Relaxed structures: P4/nmm PrOCl(001) on I-4 Cu2ZnSnSe4(100)

4 cells of PrOCl(001) on 1 of Cu2ZnSnSe4(100), with [110] along [010]; the film is strained by −1.3% and −1.5% in the plane and +1.8% along its normal. The learned potential PET-MAD placed the film on the substrate, for up to three pairs of terminations. DFT then relaxed up to 6 Å on each side of the interface, with the rest of the substrate held and the rest of the film rigid, and the same atoms of each slab alone.

The interface (24 Cl, 16 Cu, 24 O, 24 Pr, 32 Se, 8 Sn and 8 Zn atoms), relaxed in r2SCAN+rVV10:
136
Lattice="5.6784 0 0 0 11.3305 0 0 0 60.48" pbc="T T F"
Se 1.311 4.441 7.922
Se 4.395 1.289 8
Sn 0.035 2.936 9.385
Cu 2.566 5.009 9.712
Zn 3.072 0.709 9.77
Cu 0.001 8.505 10.622
Se 1.52 6.89 10.918
Se 4.139 10.083 10.963
Se 4.228 4.235 11.122
Se 1.338 1.431 11.154
Cu 2.819 2.809 12.455
Zn 5.675 5.664 12.463
Sn 2.82 8.485 12.497
Cu 5.63 11.252 12.456
Se 4.205 1.359 13.804
Se 1.518 4.307 13.849
Se 4.312 7.024 14
Se 1.321 9.972 13.955
Zn 2.839 0 15.322
Sn 0 2.833 15.322
Cu 2.839 5.665 15.322
Cu 0 8.498 15.322
Se 1.366 7.024 16.643
Se 4.357 9.972 16.688
Se 1.473 1.359 16.839
Se 4.161 4.307 16.795
Cu 0 0 18.161
Cu 2.839 2.833 18.161
Zn 0 5.665 18.161
Sn 2.839 8.498 18.161
Se 4.205 1.359 19.482
Se 1.518 4.307 19.527
Se 1.321 9.972 19.634
Se 4.312 7.024 19.678
Zn 2.839 0 21
Sn 0 2.833 21
Cu 2.839 5.665 21
Cu 0 8.498 21
Se 1.366 7.024 22.322
Se 4.357 9.972 22.366
Se 1.473 1.359 22.518
Se 4.161 4.307 22.473
Cu 0 0 23.839
Cu 2.839 2.833 23.839
Zn 0 5.665 23.839
Sn 2.839 8.498 23.839
Se 4.205 1.359 25.161
Se 1.518 4.307 25.206
Se 1.32 9.975 25.309
Se 4.309 7.005 25.353
Zn 2.825 0.016 26.715
Sn 0.038 2.8 26.652
Cu 2.898 5.57 26.709
Cu 0.031 8.456 26.676
Se 1.509 7.099 27.989
Se 4.256 9.839 28.002
Se 4.366 4.369 28.196
Se 1.282 1.209 28.273
Cu 2.814 2.809 28.609
Zn 5.49 6.298 29.36
Cu 0.165 10.616 29.443
Sn 2.792 8.581 29.779
Se 4.036 6.806 31.059
Se 1.654 10.327 31.111
Cl 1.421 1.538 33.188
Cl 4.301 4.155 33.176
Cl 1.405 7.002 33.208
Cl 4.324 9.971 33.24
Pr 4.284 1.425 34.636
Pr 1.44 4.239 34.641
Pr 4.286 7.074 34.594
Pr 1.44 9.917 34.584
O 0.032 0 35.839
O 2.855 0 35.832
O 0.015 5.663 35.844
O 2.869 5.663 35.837
O 0.026 8.494 35.82
O 2.861 8.494 35.811
O 0.021 2.831 35.871
O 2.863 2.831 35.864
Pr 4.281 9.908 37.047
Pr 1.444 1.407 37.083
Pr 4.28 4.253 37.086
Pr 1.445 7.085 37.055
Cl 4.282 1.415 38.41
Cl 1.443 4.247 38.41
Cl 4.282 7.08 38.41
Cl 1.443 9.912 38.41
Cl 1.442 1.414 40.184
Cl 4.282 4.246 40.184
Cl 1.442 7.079 40.184
Cl 4.282 9.912 40.184
Pr 4.28 1.414 41.531
Pr 1.441 4.247 41.531
Pr 4.28 7.079 41.531
Pr 1.441 9.912 41.531
O 0.02 2.831 42.758
O 2.862 2.832 42.758
O 0.023 5.664 42.758
O 2.859 5.663 42.758
O 0.02 8.496 42.758
O 2.862 8.497 42.758
O 0.023 11.329 42.758
O 2.859 11.329 42.758
Pr 1.442 1.416 43.985
Pr 4.281 4.249 43.985
Pr 1.442 7.082 43.985
Pr 4.281 9.914 43.985
Cl 4.282 1.415 45.333
Cl 1.443 4.247 45.333
Cl 4.282 7.08 45.333
Cl 1.443 9.912 45.333
Cl 1.442 1.414 47.107
Cl 4.282 4.246 47.107
Cl 1.442 7.079 47.107
Cl 4.282 9.912 47.107
Pr 4.281 1.415 48.494
Pr 1.442 4.248 48.494
Pr 4.281 7.08 48.494
Pr 1.442 9.913 48.494
O 2.864 0 49.742
O 0.025 2.832 49.742
O 2.865 2.83 49.744
O 0.026 5.663 49.744
O 2.864 5.665 49.742
O 0.025 8.497 49.742
O 2.865 8.496 49.744
O 0.026 11.328 49.744
Pr 1.445 1.417 50.996
Pr 4.284 4.25 50.996
Pr 1.445 7.083 50.996
Pr 4.284 9.915 50.996
Cl 4.283 1.413 52.44
Cl 1.444 4.245 52.44
Cl 4.283 7.078 52.44
Cl 1.444 9.911 52.44

The strained slab of P4/nmm PrOCl(001) alone (24 Cl, 24 O and 24 Pr atoms), relaxed in r2SCAN+rVV10:
72
Lattice="5.6784 0 0 0 11.3305 0 0 0 33.6" pbc="T T F"
Cl 1.442 1.407 7.219
Cl 4.282 4.24 7.219
Cl 1.442 7.072 7.219
Cl 4.282 9.905 7.219
Pr 4.282 1.409 8.648
Pr 1.442 4.241 8.648
Pr 4.282 7.074 8.648
Pr 1.442 9.906 8.648
O 0.023 2.824 9.876
O 2.862 2.824 9.876
O 0.023 5.657 9.876
O 2.862 5.657 9.876
O 0.023 8.49 9.875
O 2.862 8.49 9.875
O 0.023 11.322 9.876
O 2.862 11.322 9.876
Pr 1.442 1.408 11.103
Pr 4.282 4.241 11.103
Pr 1.442 7.073 11.103
Pr 4.282 9.906 11.103
Cl 4.281 1.408 12.454
Cl 1.442 4.24 12.454
Cl 4.281 7.073 12.454
Cl 1.442 9.906 12.454
Cl 1.442 1.407 14.227
Cl 4.281 4.24 14.227
Cl 1.442 7.072 14.227
Cl 4.281 9.905 14.227
Pr 4.279 1.407 15.574
Pr 1.44 4.24 15.574
Pr 4.279 7.073 15.574
Pr 1.44 9.905 15.574
O 0.019 2.824 16.801
O 2.861 2.825 16.801
O 0.022 5.657 16.801
O 2.858 5.657 16.801
O 0.019 8.489 16.801
O 2.861 8.49 16.801
O 0.022 11.323 16.801
O 2.858 11.322 16.801
Pr 1.441 1.41 18.028
Pr 4.28 4.242 18.028
Pr 1.441 7.075 18.028
Pr 4.28 9.908 18.028
Cl 4.281 1.408 19.377
Cl 1.442 4.24 19.377
Cl 4.281 7.073 19.377
Cl 1.442 9.906 19.377
Cl 1.442 1.407 21.15
Cl 4.281 4.24 21.15
Cl 1.442 7.072 21.15
Cl 4.281 9.905 21.15
Pr 4.28 1.409 22.538
Pr 1.441 4.241 22.538
Pr 4.28 7.074 22.538
Pr 1.441 9.906 22.538
O 0.024 2.825 23.785
O 2.864 2.824 23.787
O 0.025 5.657 23.787
O 2.863 5.658 23.785
O 0.024 8.491 23.785
O 2.864 8.489 23.787
O 0.025 11.322 23.787
O 2.863 11.323 23.785
Pr 1.444 1.411 25.039
Pr 4.283 4.244 25.039
Pr 1.444 7.076 25.039
Pr 4.283 9.909 25.039
Cl 4.283 1.406 26.483
Cl 1.443 4.239 26.483
Cl 4.283 7.072 26.483
Cl 1.443 9.904 26.483

The interface (24 Cl, 16 Cu, 24 O, 24 Pr, 32 Se, 8 Sn and 8 Zn atoms), relaxed in r2SCAN+rVV10:
136
Lattice="5.6784 0 0 0 11.3305 0 0 0 57.6" pbc="T T F"
Se 0.955 10.595 6.815
Se 4.841 0.908 6.942
Sn 0.591 3.031 8.025
Zn 2.81 0.097 8.327
Cu 0.47 9.152 8.545
Cu 2.75 5.533 9.188
Se 1.232 7.155 9.61
Se 4.369 4.069 9.721
Se 4.255 9.961 9.697
Se 1.506 1.418 9.895
Zn 5.605 5.606 11.14
Cu 5.67 11.322 11.11
Cu 2.875 2.86 11.187
Sn 2.828 8.493 11.197
Se 4.205 1.359 12.489
Se 1.518 4.307 12.534
Se 1.321 9.972 12.641
Se 4.312 7.024 12.685
Zn 2.839 0 14.007
Sn 0 2.833 14.007
Cu 2.839 5.665 14.007
Cu 0 8.498 14.007
Se 1.366 7.024 15.328
Se 4.357 9.972 15.373
Se 1.473 1.359 15.525
Se 4.161 4.307 15.48
Cu 0 0 16.846
Cu 2.839 2.833 16.846
Zn 0 5.665 16.846
Sn 2.839 8.498 16.846
Se 4.205 1.359 18.168
Se 1.518 4.307 18.212
Se 1.321 9.972 18.319
Se 4.312 7.024 18.364
Zn 2.839 0 19.685
Sn 0 2.833 19.685
Cu 2.839 5.665 19.685
Cu 0 8.498 19.685
Se 1.366 7.024 21.007
Se 4.357 9.972 21.052
Se 1.473 1.359 21.203
Se 4.161 4.307 21.158
Cu 0 0 22.525
Cu 2.839 2.833 22.525
Zn 0 5.665 22.525
Sn 2.839 8.498 22.525
Se 4.205 1.359 23.846
Se 1.518 4.307 23.891
Se 4.287 7.018 24.023
Se 1.357 10.031 24.006
Sn 0.048 2.781 25.349
Cu 5.619 8.579 25.276
Cu 2.837 5.673 25.399
Zn 2.953 11.31 25.426
Se 1.279 7.098 26.551
Se 4.245 4.287 26.792
Se 4.226 9.792 26.819
Se 1.58 1.402 26.995
Cu 0.39 10.86 27.685
Cu 2.432 3.375 27.967
Zn 5.582 5.866 28.118
Sn 2.157 8.86 28.298
Se 3.578 6.721 29.441
Se 1.797 4.949 29.488
Cl 1.342 1.515 31.384
Cl 4.377 4.172 31.435
Cl 1.098 7.536 31.443
Cl 4.114 10.144 31.362
Pr 1.319 4.389 32.817
Pr 4.142 7.293 32.814
Pr 4.165 1.574 32.863
Pr 1.298 10.121 32.869
O 2.731 5.844 34.004
O 5.571 5.845 34.025
O 2.733 0.179 34.099
O 5.568 0.179 34.105
O 2.742 3.003 34.069
O 5.594 2.999 34.096
O 2.722 8.684 34.067
O 5.545 8.688 34.093
Pr 1.322 1.597 35.324
Pr 4.158 4.437 35.266
Pr 1.305 7.252 35.266
Pr 4.14 10.089 35.324
Cl 4.15 1.595 36.646
Cl 1.311 4.428 36.646
Cl 4.15 7.26 36.646
Cl 1.311 10.093 36.646
Cl 1.311 1.594 38.419
Cl 4.15 4.427 38.419
Cl 1.311 7.259 38.419
Cl 4.15 10.092 38.419
Pr 4.149 1.595 39.767
Pr 1.309 4.427 39.767
Pr 4.149 7.26 39.767
Pr 1.309 10.092 39.767
O 2.727 0.179 40.993
O 5.569 0.179 40.994
O 2.73 3.012 40.994
O 5.566 3.011 40.993
O 2.727 5.844 40.993
O 5.569 5.845 40.994
O 2.73 8.677 40.994
O 5.566 8.676 40.993
Pr 1.31 1.597 42.221
Pr 4.149 4.429 42.221
Pr 1.31 7.262 42.221
Pr 4.149 10.095 42.221
Cl 4.15 1.595 43.569
Cl 1.311 4.428 43.569
Cl 4.15 7.26 43.569
Cl 1.311 10.093 43.569
Cl 1.311 1.594 45.343
Cl 4.15 4.427 45.343
Cl 1.311 7.259 45.343
Cl 4.15 10.092 45.343
Pr 4.149 1.596 46.73
Pr 1.31 4.428 46.73
Pr 4.149 7.261 46.73
Pr 1.31 10.093 46.73
O 2.732 0.18 47.977
O 5.572 0.178 47.979
O 2.733 3.011 47.979
O 5.572 3.013 47.977
O 2.732 5.845 47.977
O 5.572 5.844 47.979
O 2.733 8.676 47.979
O 5.572 8.678 47.977
Pr 1.313 1.598 49.232
Pr 4.152 4.431 49.232
Pr 1.313 7.263 49.232
Pr 4.152 10.096 49.232
Cl 4.152 1.593 50.675
Cl 1.312 4.426 50.675
Cl 4.152 7.259 50.675
Cl 1.312 10.091 50.675
